Relaxed structures from a DFT study of SiMe2Cl2 adsorbed on hydroxylated monoclinic HfO2(-111), with 2.3 terminal OH and 2.3 bridging OH per nm²

They can include metastable forms and reference structures, such as a clean host or a free molecule. Learned potentials proposed many of the starting structures, and made any amorphous part.

A slab (C2Cl2H18Hf36O78Si), relaxed in r2SCAN+rVV10 with the first 45 atoms held:
137
Lattice="11.8704 0 0 -4.9449 11.0328 0 0 0 32" pbc="T T F"
H 5.751 0.775 5.004
H 0.148 4.439 5
H 6.411 8.122 5.001
O 6.536 0.742 5.556
O 0.933 4.409 5.553
O 7.196 8.091 5.554
H 7.313 2.317 5.789
H 1.708 5.995 5.787
H -3.897 9.674 5.787
O 7.827 3.063 6.194
O 2.221 6.74 6.193
O -3.384 10.418 6.194
O 10.59 0.437 6.717
O 4.985 4.115 6.717
O -0.62 7.793 6.717
O 4.18 0.523 6.891
O -1.425 4.201 6.891
O 4.84 7.878 6.891
O 1.743 1.992 7.309
Hf 9.5 2.307 7.263
O 8.008 5.67 7.308
Hf 3.895 5.984 7.263
O 2.403 9.348 7.307
Hf -1.71 9.662 7.263
Hf 6.26 0.164 7.485
O 8.253 0.694 7.528
Hf 3.756 2.563 7.468
Hf 0.655 3.841 7.484
O 2.648 4.372 7.528
Hf -1.849 6.241 7.467
Hf 6.92 7.519 7.484
O -2.957 8.05 7.527
Hf 4.416 9.918 7.467
Hf 0.508 0.409 7.787
Hf 6.774 4.087 7.787
Hf 1.168 7.764 7.787
O 5.817 2.115 8.188
O 0.213 5.793 8.187
O 6.478 9.47 8.187
O -0.555 2.245 8.378
O 5.71 5.923 8.378
O 0.104 9.6 8.378
O 8.502 3.201 8.729
O 2.897 6.879 8.728
O -2.708 10.556 8.728
O 3.704 2.769 9.433
O -1.903 6.452 9.432
O 4.359 10.13 9.442
O 6.623 0.142 9.802
O 1.011 3.829 9.778
O 7.271 7.523 9.797
O 0.207 0.297 9.946
O 6.468 3.974 9.942
O 0.862 7.656 9.938
Hf 5.503 1.975 10.296
Hf -0.112 5.653 10.293
Hf 6.125 9.349 10.32
Hf -0.267 2.281 10.542
Hf 5.996 5.965 10.545
Hf 0.394 9.634 10.55
O 4.227 0.414 10.601
O -1.387 4.093 10.585
O 4.875 7.764 10.6
O 9.635 1.674 10.699
Hf 8.513 3.489 10.747
O 4.026 5.359 10.686
O -1.595 9.04 10.673
Hf -2.69 10.864 10.742
Hf 2.902 7.17 10.756
Hf 8.385 0.1 11.028
Hf 2.758 3.799 10.979
Hf -2.846 7.47 10.973
O 1.779 1.804 11.341
O 8.029 5.48 11.328
O 2.416 9.142 11.369
O 7.245 1.941 11.515
O 1.625 5.627 11.499
O -3.977 9.313 11.539
O 4.548 2.995 11.845
O -1.062 6.677 11.851
O 5.19 10.299 11.903
O -0.247 2.617 12.552
O 6.005 6.269 12.587
O 0.343 9.872 12.588
O 8.806 3.557 12.893
O 3.203 7.174 12.92
O -2.373 10.888 12.895
O 2.439 3.677 13.079
O -3.182 7.351 13.079
O 3.071 10.998 13.124
Hf 1.473 1.708 13.489
Hf 7.753 5.35 13.471
Hf 2.123 9.028 13.512
Hf -3.645 9.328 13.691
O 0.243 0.122 13.82
O 5.585 1.386 13.753
Hf 7.592 1.932 13.794
Hf 4.495 3.211 13.807
O -0.01 5.096 13.756
Hf 1.984 5.609 13.814
Hf -1.118 6.891 13.816
O 6.29 8.755 13.913
Hf -1.259 3.485 14.024
O 6.507 3.759 13.953
O 0.888 7.458 14.012
Hf 5.133 10.588 13.962
Hf 5.001 7.135 14.072
Hf -0.6 10.834 14.053
O 9.656 1.623 14.312
O 4.067 5.246 14.429
O -1.646 8.93 14.474
O 3.89 8.953 14.55
O 3.255 1.667 14.572
O -2.348 5.347 14.562
O 0.417 2.712 15.076
O 6.712 6.284 15.061
O 1.067 10.065 15.105
H 0.93 3.446 15.504
H 1.593 10.813 15.499
O 7.347 1.316 15.714
O 1.706 5.01 15.735
H 7.146 6.371 15.922
O -3.783 9.203 15.938
H -2.866 8.891 16.075
H 8.137 1.211 16.253
H 2.49 4.972 16.288
H 4.855 8.215 16.483
Cl 5.663 10.792 16.51
C 5.509 7.921 17.308
Si 7.146 8.833 17.323
H 5.607 6.841 17.394
Cl 8.411 7.078 17.753
H 4.981 8.283 18.196
H -3.821 10.835 18.399
C -4.31 9.929 18.76
H 6.646 10.241 19.268
H -3.657 9.427 19.472

A slab (C2Cl2H18Hf36O78Si), relaxed in r2SCAN+rVV10 with the first 45 atoms held:
137
Lattice="11.8704 0 0 -4.9449 11.0328 0 0 0 32" pbc="T T F"
H 5.751 0.775 5.004
H 0.148 4.439 5
H 6.411 8.122 5.001
O 6.536 0.742 5.556
O 0.933 4.409 5.553
O 7.196 8.091 5.554
H 7.313 2.317 5.789
H 1.708 5.995 5.787
H -3.897 9.674 5.787
O 7.827 3.063 6.194
O 2.221 6.74 6.193
O -3.384 10.418 6.194
O 10.59 0.437 6.717
O 4.985 4.115 6.717
O -0.62 7.793 6.717
O 4.18 0.523 6.891
O -1.425 4.201 6.891
O 4.84 7.878 6.891
O 1.743 1.992 7.309
Hf 9.5 2.307 7.263
O 8.008 5.67 7.308
Hf 3.895 5.984 7.263
O 2.403 9.348 7.307
Hf -1.71 9.662 7.263
Hf 6.26 0.164 7.485
O 8.253 0.694 7.528
Hf 3.756 2.563 7.468
Hf 0.655 3.841 7.484
O 2.648 4.372 7.528
Hf -1.849 6.241 7.467
Hf 6.92 7.519 7.484
O -2.957 8.05 7.527
Hf 4.416 9.918 7.467
Hf 0.508 0.409 7.787
Hf 6.774 4.087 7.787
Hf 1.168 7.764 7.787
O 5.817 2.115 8.188
O 0.213 5.793 8.187
O 6.478 9.47 8.187
O -0.555 2.245 8.378
O 5.71 5.923 8.378
O 0.104 9.6 8.378
O 8.502 3.201 8.729
O 2.897 6.879 8.728
O -2.708 10.556 8.728
O 3.688 2.732 9.43
O -1.908 6.455 9.445
O 4.353 10.109 9.427
O 6.594 0.136 9.783
O 1.008 3.807 9.791
O 7.288 7.503 9.806
O 0.21 0.292 9.934
O 6.485 3.991 9.938
O 0.864 7.662 9.941
Hf 5.49 1.969 10.288
Hf -0.125 5.661 10.314
Hf 6.155 9.329 10.295
Hf -0.268 2.264 10.536
Hf 6.002 5.965 10.537
O 9.621 1.684 10.647
O -1.38 4.085 10.608
O 4.018 5.367 10.647
O 4.884 7.773 10.611
Hf 0.384 9.627 10.6
O 4.231 0.406 10.686
Hf 8.515 3.497 10.747
Hf 2.899 7.179 10.74
O -1.584 9.023 10.661
Hf -2.688 10.82 10.755
Hf 8.356 0.127 10.956
Hf 2.761 3.809 10.956
Hf -2.815 7.463 11.036
O 1.79 1.739 11.384
O 8.058 5.488 11.39
O 2.408 9.162 11.36
O 7.227 1.944 11.479
O 1.635 5.639 11.483
O -3.966 9.309 11.512
O 4.575 3.046 11.807
O 5.196 10.386 11.813
O -1.045 6.654 11.89
O -0.278 2.526 12.553
O 5.985 6.204 12.565
O 0.287 9.784 12.666
O 8.791 3.459 12.882
O 3.209 7.194 12.892
O 2.423 3.685 13.016
O -2.373 10.745 13.077
O 3.08 11.022 13.055
O -3.069 7.415 13.189
Hf 1.462 1.673 13.499
Hf 7.719 5.335 13.5
Hf 2.1 9.021 13.489
O 6.215 8.745 13.586
O 5.592 1.418 13.717
O 0.009 5.018 13.745
Hf 7.597 1.923 13.788
Hf 4.496 3.271 13.756
Hf 2.001 5.584 13.789
Hf -3.748 9.295 13.826
Hf 5.104 10.573 13.775
O 0.186 0.11 13.938
Hf -1.069 6.773 13.937
Hf -1.267 3.418 14.023
O 6.521 3.776 13.999
Hf 4.984 7.152 14.008
O 0.944 7.402 14.021
Hf -0.566 10.944 14.182
O 9.654 1.548 14.403
O 3.266 1.781 14.444
O 4.078 5.266 14.38
O 9.494 5.215 14.481
O 3.931 9.008 14.556
O -1.341 8.745 15.002
O 1.217 10.135 15.021
O 0.422 2.677 15.074
O 6.68 6.41 15.074
H 0.956 3.426 15.472
H 7.16 7.143 15.524
H 1.713 10.852 15.496
O 7.319 1.387 15.73
O 1.795 4.85 15.673
O 7.721 8.847 15.725
H 2.58 4.797 16.222
H 8.097 1.385 16.293
H -3.674 9.087 16.52
Cl 3.681 0.037 16.641
Cl -0.795 6.384 16.567
Si -0.989 8.635 16.659
H 1.463 8.287 16.785
C 0.717 8.77 17.413
H 1.027 9.791 17.619
H -3.019 7.701 17.826
C -2.31 8.511 17.997
H -2.84 9.437 18.227
H 0.669 8.211 18.352
H -1.752 8.243 18.899

A slab (C2Cl2H18Hf36O78Si), relaxed in r2SCAN+rVV10 with the first 45 atoms held:
137
Lattice="11.8704 0 0 -4.9449 11.0328 0 0 0 32" pbc="T T F"
H 5.751 0.775 5.004
H 0.148 4.439 5
H 6.411 8.122 5.001
O 6.536 0.742 5.556
O 0.933 4.409 5.553
O 7.196 8.091 5.554
H 7.313 2.317 5.789
H 1.708 5.995 5.787
H -3.897 9.674 5.787
O 7.827 3.063 6.194
O 2.221 6.74 6.193
O -3.384 10.418 6.194
O 10.59 0.437 6.717
O 4.985 4.115 6.717
O -0.62 7.793 6.717
O 4.18 0.523 6.891
O -1.425 4.201 6.891
O 4.84 7.878 6.891
O 1.743 1.992 7.309
Hf 9.5 2.307 7.263
O 8.008 5.67 7.308
Hf 3.895 5.984 7.263
O 2.403 9.348 7.307
Hf -1.71 9.662 7.263
Hf 6.26 0.164 7.485
O 8.253 0.694 7.528
Hf 3.756 2.563 7.468
Hf 0.655 3.841 7.484
O 2.648 4.372 7.528
Hf -1.849 6.241 7.467
Hf 6.92 7.519 7.484
O -2.957 8.05 7.527
Hf 4.416 9.918 7.467
Hf 0.508 0.409 7.787
Hf 6.774 4.087 7.787
Hf 1.168 7.764 7.787
O 5.817 2.115 8.188
O 0.213 5.793 8.187
O 6.478 9.47 8.187
O -0.555 2.245 8.378
O 5.71 5.923 8.378
O 0.104 9.6 8.378
O 8.502 3.201 8.729
O 2.897 6.879 8.728
O -2.708 10.556 8.728
O 3.699 2.768 9.434
O -1.905 6.447 9.437
O 4.359 10.121 9.434
O 6.614 0.146 9.786
O 1.006 3.83 9.79
O 7.277 7.503 9.79
O 0.205 0.3 9.941
O 6.47 3.976 9.938
O 0.865 7.654 9.94
Hf 5.492 1.977 10.294
Hf -0.118 5.657 10.304
Hf 6.153 9.332 10.295
Hf 5.997 5.955 10.54
Hf 0.393 9.632 10.546
O 4.225 0.414 10.614
Hf -0.27 2.281 10.559
O -1.383 4.089 10.613
O 4.883 7.769 10.614
O 9.627 1.677 10.679
O 4.018 5.36 10.673
O -1.582 9.036 10.682
Hf -2.699 10.853 10.748
Hf 8.515 3.489 10.754
Hf 2.904 7.171 10.752
Hf 8.361 0.115 10.986
Hf 2.754 3.799 10.983
Hf -2.841 7.471 10.994
O 1.768 1.8 11.346
O 8.035 5.466 11.354
O 2.433 9.147 11.357
O 7.236 1.948 11.503
O 1.626 5.628 11.513
O -3.972 9.307 11.506
O 4.553 3.008 11.844
O 5.21 10.355 11.847
O -1.056 6.67 11.868
O -0.286 2.549 12.594
O 5.979 6.215 12.569
O 0.391 9.9 12.574
O 8.813 3.509 12.929
O 3.197 7.198 12.923
O -2.403 10.888 12.909
O 2.431 3.664 13.08
O -3.186 7.34 13.085
O 3.087 11.013 13.086
Hf 1.474 1.683 13.497
Hf 7.73 5.352 13.49
Hf 2.13 9.034 13.511
O 5.604 1.396 13.74
Hf 7.597 1.924 13.806
Hf 4.499 3.212 13.805
O -0.016 5.07 13.81
Hf 1.979 5.601 13.814
O 6.257 8.745 13.754
Hf -3.618 9.289 13.789
Hf 5.156 10.563 13.809
Hf -1.123 6.891 13.85
O 0.245 0.091 13.993
O 6.51 3.774 14.009
Hf 5.001 7.144 14.029
O 0.905 7.451 14.002
Hf -0.598 10.831 14.027
Hf -1.264 3.463 14.096
O 9.669 1.548 14.417
O 4.066 5.248 14.413
O -1.549 8.945 14.382
O -2.379 5.34 14.549
O 3.273 1.664 14.565
O 3.92 9.016 14.577
O 0.481 2.682 15.075
O 6.689 6.401 15.094
O 1.074 10.07 15.104
H 7.21 7.177 15.444
H 0.983 3.424 15.501
H 1.59 10.817 15.503
O 7.31 1.357 15.743
O -3.875 8.674 15.727
O 1.751 4.991 15.751
H 2.585 4.935 16.226
H -3.044 8.597 16.205
H 8.114 1.316 16.266
Cl -0.818 6.928 16.811
Cl -1.587 3.6 17.047
H 7.753 5.711 16.983
Si -1.849 5.487 17.901
C 8.225 5.856 17.955
H 8.049 6.886 18.272
H 7.747 5.183 18.672
H 0.064 5.179 19.401
C -0.993 5.409 19.534
H -1.075 6.369 20.048
H -1.441 4.638 20.163

A slab (C2Cl2H18Hf36O78Si), relaxed in r2SCAN+rVV10 with the first 45 atoms held:
137
Lattice="11.8704 0 0 -4.9449 11.0328 0 0 0 32" pbc="T T F"
H 5.751 0.775 5.004
H 0.148 4.439 5
H 6.411 8.122 5.001
O 6.536 0.742 5.556
O 0.933 4.409 5.553
O 7.196 8.091 5.554
H 7.313 2.317 5.789
H 1.708 5.995 5.787
H -3.897 9.674 5.787
O 7.827 3.063 6.194
O 2.221 6.74 6.193
O -3.384 10.418 6.194
O 10.59 0.437 6.717
O 4.985 4.115 6.717
O -0.62 7.793 6.717
O 4.18 0.523 6.891
O -1.425 4.201 6.891
O 4.84 7.878 6.891
O 1.743 1.992 7.309
Hf 9.5 2.307 7.263
O 8.008 5.67 7.308
Hf 3.895 5.984 7.263
O 2.403 9.348 7.307
Hf -1.71 9.662 7.263
Hf 6.26 0.164 7.485
O 8.253 0.694 7.528
Hf 3.756 2.563 7.468
Hf 0.655 3.841 7.484
O 2.648 4.372 7.528
Hf -1.849 6.241 7.467
Hf 6.92 7.519 7.484
O -2.957 8.05 7.527
Hf 4.416 9.918 7.467
Hf 0.508 0.409 7.787
Hf 6.774 4.087 7.787
Hf 1.168 7.764 7.787
O 5.817 2.115 8.188
O 0.213 5.793 8.187
O 6.478 9.47 8.187
O -0.555 2.245 8.378
O 5.71 5.923 8.378
O 0.104 9.6 8.378
O 8.502 3.201 8.729
O 2.897 6.879 8.728
O -2.708 10.556 8.728
O 3.701 2.764 9.43
O -1.912 6.445 9.432
O 4.37 10.13 9.44
O 6.616 0.145 9.803
O 1.008 3.825 9.775
O 7.277 7.521 9.801
O 0.209 0.292 9.947
O 6.468 3.976 9.935
O 0.857 7.659 9.944
Hf 5.499 1.976 10.295
Hf -0.114 5.652 10.288
Hf 6.142 9.34 10.302
Hf -0.266 2.278 10.54
Hf 5.995 5.958 10.541
O 4.224 0.413 10.602
O -1.385 4.087 10.598
O 4.882 7.768 10.599
Hf 0.383 9.639 10.595
O 9.635 1.668 10.692
Hf 8.512 3.483 10.749
O 4.026 5.361 10.674
Hf 2.899 7.174 10.747
O -1.601 9.035 10.686
Hf -2.68 10.863 10.751
Hf 8.365 0.111 11.005
Hf 2.759 3.804 10.968
Hf -2.848 7.46 10.984
O 1.777 1.801 11.338
O 8.03 5.459 11.343
O 2.43 9.154 11.344
O 7.237 1.949 11.506
O 1.621 5.63 11.483
O -3.972 9.32 11.559
O 4.552 3 11.838
O -1.074 6.665 11.842
O 5.214 10.299 11.89
O -0.266 2.575 12.558
O 6.005 6.26 12.576
O 0.346 9.88 12.626
O 8.809 3.523 12.917
O 3.198 7.164 12.892
O -2.362 10.913 12.943
O 2.43 3.694 13.051
O -3.222 7.319 13.083
O 3.1 11.025 13.09
Hf 1.486 1.71 13.48
Hf 7.748 5.34 13.487
Hf 2.107 9.027 13.475
O -0.013 5.065 13.744
Hf -3.591 9.328 13.697
O 5.591 1.398 13.807
Hf 7.591 1.917 13.825
Hf 4.497 3.232 13.799
Hf 1.976 5.608 13.797
Hf -1.122 6.881 13.803
O 0.247 0.123 13.914
Hf 5.158 10.566 13.869
Hf -1.257 3.465 14.028
O 6.511 3.775 13.969
Hf 4.99 7.14 14.034
O 0.89 7.435 13.993
O 6.342 8.746 13.978
Hf -0.598 10.866 14.228
O 9.688 1.571 14.394
O 4.065 5.267 14.421
O -1.636 8.855 14.355
O 3.246 1.751 14.529
O 3.921 8.962 14.484
O -2.355 5.339 14.58
O 1.219 10.046 15.042
O 0.427 2.721 15.088
O 6.658 6.294 15.132
H 0.947 3.482 15.473
H 1.681 10.74 15.562
O 1.708 4.984 15.72
H 7.186 6.905 15.654
O 7.377 1.389 15.764
O -3.628 9.516 16.011
H -2.651 9.659 16.196
H 8.183 1.361 16.286
H 2.505 4.928 16.254
Cl -1.062 10.773 16.728
Cl 5.397 10.115 16.763
H 0.777 1.486 16.907
Si -4.46 10.133 17.338
C 0.861 0.838 17.782
H 1.864 0.935 18.195
H 7.242 7.92 18.415
H 0.13 1.168 18.525
C 7.582 8.913 18.711
H -3.235 8.842 18.998
H 7.012 9.225 19.587

A slab (C2Cl2H18Hf36O78Si), relaxed in r2SCAN+rVV10 with the first 45 atoms held:
137
Lattice="11.8704 0 0 -4.9449 11.0328 0 0 0 32" pbc="T T F"
H 5.751 0.775 5.004
H 0.148 4.439 5
H 6.411 8.122 5.001
O 6.536 0.742 5.556
O 0.933 4.409 5.553
O 7.196 8.091 5.554
H 7.313 2.317 5.789
H 1.708 5.995 5.787
H -3.897 9.674 5.787
O 7.827 3.063 6.194
O 2.221 6.74 6.193
O -3.384 10.418 6.194
O 10.59 0.437 6.717
O 4.985 4.115 6.717
O -0.62 7.793 6.717
O 4.18 0.523 6.891
O -1.425 4.201 6.891
O 4.84 7.878 6.891
O 1.743 1.992 7.309
Hf 9.5 2.307 7.263
O 8.008 5.67 7.308
Hf 3.895 5.984 7.263
O 2.403 9.348 7.307
Hf -1.71 9.662 7.263
Hf 6.26 0.164 7.485
O 8.253 0.694 7.528
Hf 3.756 2.563 7.468
Hf 0.655 3.841 7.484
O 2.648 4.372 7.528
Hf -1.849 6.241 7.467
Hf 6.92 7.519 7.484
O -2.957 8.05 7.527
Hf 4.416 9.918 7.467
Hf 0.508 0.409 7.787
Hf 6.774 4.087 7.787
Hf 1.168 7.764 7.787
O 5.817 2.115 8.188
O 0.213 5.793 8.187
O 6.478 9.47 8.187
O -0.555 2.245 8.378
O 5.71 5.923 8.378
O 0.104 9.6 8.378
O 8.502 3.201 8.729
O 2.897 6.879 8.728
O -2.708 10.556 8.728
O 3.698 2.769 9.437
O -1.908 6.423 9.43
O 4.354 10.124 9.432
O 6.613 0.157 9.796
O 1.002 3.821 9.803
O 7.277 7.487 9.777
O 0.2 0.307 9.941
O 6.475 3.971 9.942
O 0.872 7.659 9.936
Hf 5.48 1.988 10.312
Hf -0.107 5.649 10.293
Hf 6.155 9.323 10.277
Hf 6 5.944 10.541
Hf 0.389 9.636 10.536
O 4.221 0.414 10.618
Hf -0.275 2.281 10.604
O 4.888 7.762 10.599
O 9.618 1.671 10.675
O -1.378 4.088 10.654
O 4.026 5.357 10.677
Hf 2.911 7.17 10.745
O -1.586 9.041 10.655
Hf -2.71 10.855 10.742
Hf 8.523 3.479 10.763
Hf 8.355 0.118 10.989
Hf 2.763 3.794 10.999
Hf -2.844 7.482 10.961
O 1.757 1.801 11.359
O 8.056 5.445 11.368
O 2.441 9.157 11.354
O 7.235 1.958 11.534
O 1.636 5.631 11.501
O -3.983 9.31 11.473
O -1.034 6.709 11.821
O 5.205 10.334 11.829
O 4.536 2.987 11.866
O 6.004 6.227 12.558
O 0.389 9.885 12.568
O -0.349 2.471 12.653
O 3.207 7.208 12.904
O -2.415 10.84 12.89
O 8.85 3.462 13.026
O -3.172 7.378 13.032
O 8.067 0.007 13.109
O 2.423 3.663 13.095
Hf 1.434 1.665 13.492
Hf 7.745 5.359 13.494
Hf 2.145 9.029 13.486
O 6.271 8.705 13.714
O 5.593 1.385 13.752
Hf 7.532 1.951 13.82
O 0.002 5.109 13.76
Hf 2.002 5.614 13.811
Hf -1.097 6.951 13.774
Hf -3.606 9.268 13.798
Hf 5.193 10.455 13.779
Hf 4.456 3.207 13.866
O 6.491 3.778 13.907
O 0.238 0.047 14.017
Hf 5.008 7.106 14.03
O 0.925 7.471 13.987
Hf -0.625 10.821 14.007
Hf -1.227 3.605 14.21
O 4.065 5.259 14.358
O -1.541 8.945 14.425
O 3.245 1.598 14.522
O -2.337 5.474 14.472
O 9.661 1.414 14.589
O 3.935 8.981 14.572
O 0.548 2.71 15.046
O 6.692 6.365 15.085
O 1.086 10.049 15.083
H 7.21 7.112 15.492
H 1.607 10.727 15.54
H 9.658 1.545 15.556
H 1.019 3.385 15.581
O 1.758 5.094 15.745
O 7.964 8.649 15.714
O 7.303 1.638 15.836
H 2.532 5.074 16.313
H -3.135 8.607 16.285
Cl 4.874 3.303 16.645
Cl 10.037 3.519 16.612
Si 6.497 1.997 17.182
H 4.907 0.07 17.26
C 5.656 0.513 17.917
H 7.705 3.938 18.091
H 1.441 10.767 18.154
C 7.38 2.972 18.472
H 5.154 0.799 18.844
H 8.266 2.441 18.825
H 6.707 3.13 19.318

A slab (C2Cl2H18Hf36O78Si), relaxed in r2SCAN+rVV10 with the first 45 atoms held:
137
Lattice="11.8704 0 0 -4.9449 11.0328 0 0 0 32" pbc="T T F"
H 5.751 0.775 5.004
H 0.148 4.439 5
H 6.411 8.122 5.001
O 6.536 0.742 5.556
O 0.933 4.409 5.553
O 7.196 8.091 5.554
H 7.313 2.317 5.789
H 1.708 5.995 5.787
H -3.897 9.674 5.787
O 7.827 3.063 6.194
O 2.221 6.74 6.193
O -3.384 10.418 6.194
O 10.59 0.437 6.717
O 4.985 4.115 6.717
O -0.62 7.793 6.717
O 4.18 0.523 6.891
O -1.425 4.201 6.891
O 4.84 7.878 6.891
O 1.743 1.992 7.309
Hf 9.5 2.307 7.263
O 8.008 5.67 7.308
Hf 3.895 5.984 7.263
O 2.403 9.348 7.307
Hf -1.71 9.662 7.263
Hf 6.26 0.164 7.485
O 8.253 0.694 7.528
Hf 3.756 2.563 7.468
Hf 0.655 3.841 7.484
O 2.648 4.372 7.528
Hf -1.849 6.241 7.467
Hf 6.92 7.519 7.484
O -2.957 8.05 7.527
Hf 4.416 9.918 7.467
Hf 0.508 0.409 7.787
Hf 6.774 4.087 7.787
Hf 1.168 7.764 7.787
O 5.817 2.115 8.188
O 0.213 5.793 8.187
O 6.478 9.47 8.187
O -0.555 2.245 8.378
O 5.71 5.923 8.378
O 0.104 9.6 8.378
O 8.502 3.201 8.729
O 2.897 6.879 8.728
O -2.708 10.556 8.728
O 3.696 2.757 9.431
O -1.905 6.448 9.434
O 4.352 10.114 9.43
O 6.605 0.141 9.787
O 1.015 3.817 9.782
O 7.274 7.508 9.802
O 0.202 0.291 9.937
O 6.478 3.994 9.948
O 0.864 7.654 9.936
Hf 5.495 1.98 10.29
Hf -0.104 5.646 10.28
Hf 6.145 9.33 10.294
Hf -0.267 2.269 10.541
Hf 0.388 9.625 10.548
O 4.228 0.408 10.644
O -1.375 4.087 10.593
Hf 5.996 5.972 10.61
O 4.881 7.767 10.612
O 9.63 1.679 10.678
Hf 8.515 3.507 10.743
O 4.027 5.363 10.696
O -1.593 9.027 10.665
Hf 2.913 7.175 10.761
Hf -2.698 10.834 10.751
Hf 8.36 0.121 10.971
Hf 2.76 3.799 10.974
Hf -2.852 7.471 10.996
O 1.782 1.766 11.351
O 8.056 5.489 11.364
O 2.406 9.148 11.366
O 7.242 1.966 11.48
O 1.641 5.633 11.494
O -3.991 9.308 11.522
O 4.552 3.012 11.821
O -1.045 6.66 11.828
O 5.183 10.323 11.844
O -0.269 2.55 12.558
O 6.035 6.282 12.643
O 0.312 9.819 12.6
O 8.819 3.526 12.901
O 8.006 0.014 13.048
O 3.213 7.214 12.96
O -2.38 10.817 12.962
O 2.401 3.629 13.051
O -3.099 7.394 13.123
Hf 1.483 1.683 13.485
Hf 7.734 5.362 13.504
Hf 2.109 9.02 13.506
O 5.615 1.387 13.66
O 0.019 5.025 13.699
O 0.195 0.14 13.831
Hf 7.609 1.943 13.775
Hf 4.496 3.228 13.777
Hf 2.032 5.583 13.799
Hf -1.052 6.776 13.779
Hf -3.699 9.322 13.8
Hf 5.109 10.603 13.803
O 6.247 8.785 13.908
Hf -1.251 3.446 14.029
O 6.524 3.758 13.982
O 0.909 7.41 14.009
Hf -0.543 10.912 14.026
O 4.081 5.175 14.241
Hf 4.952 7.181 14.238
O 9.652 1.587 14.4
O 3.876 9.107 14.502
O 3.286 1.673 14.556
O -2.307 5.298 14.566
O -1.45 8.842 14.594
O 0.432 2.678 15.094
O 6.805 6.374 15.066
O 1.063 10.098 15.099
H 0.957 3.421 15.501
H -1.76 8.859 15.515
H 1.604 10.833 15.502
O 7.282 1.341 15.696
O 1.73 4.968 15.696
O -3.549 9.529 15.792
H 6.872 6.277 16.021
H 10.844 0.43 16.308
H 8.043 1.296 16.282
H 2.443 5.135 16.324
H 5.251 9.769 16.473
Cl 4.287 7.043 16.609
C 5.875 10.551 16.919
Si -4.253 9.961 17.188
H 1.792 1.1 17.416
H 5.397 10.815 17.866
C 1.728 0.203 18.041
H -2.204 10.867 18.218
Cl 7.557 8.255 18.369
H 1.304 0.49 19.005
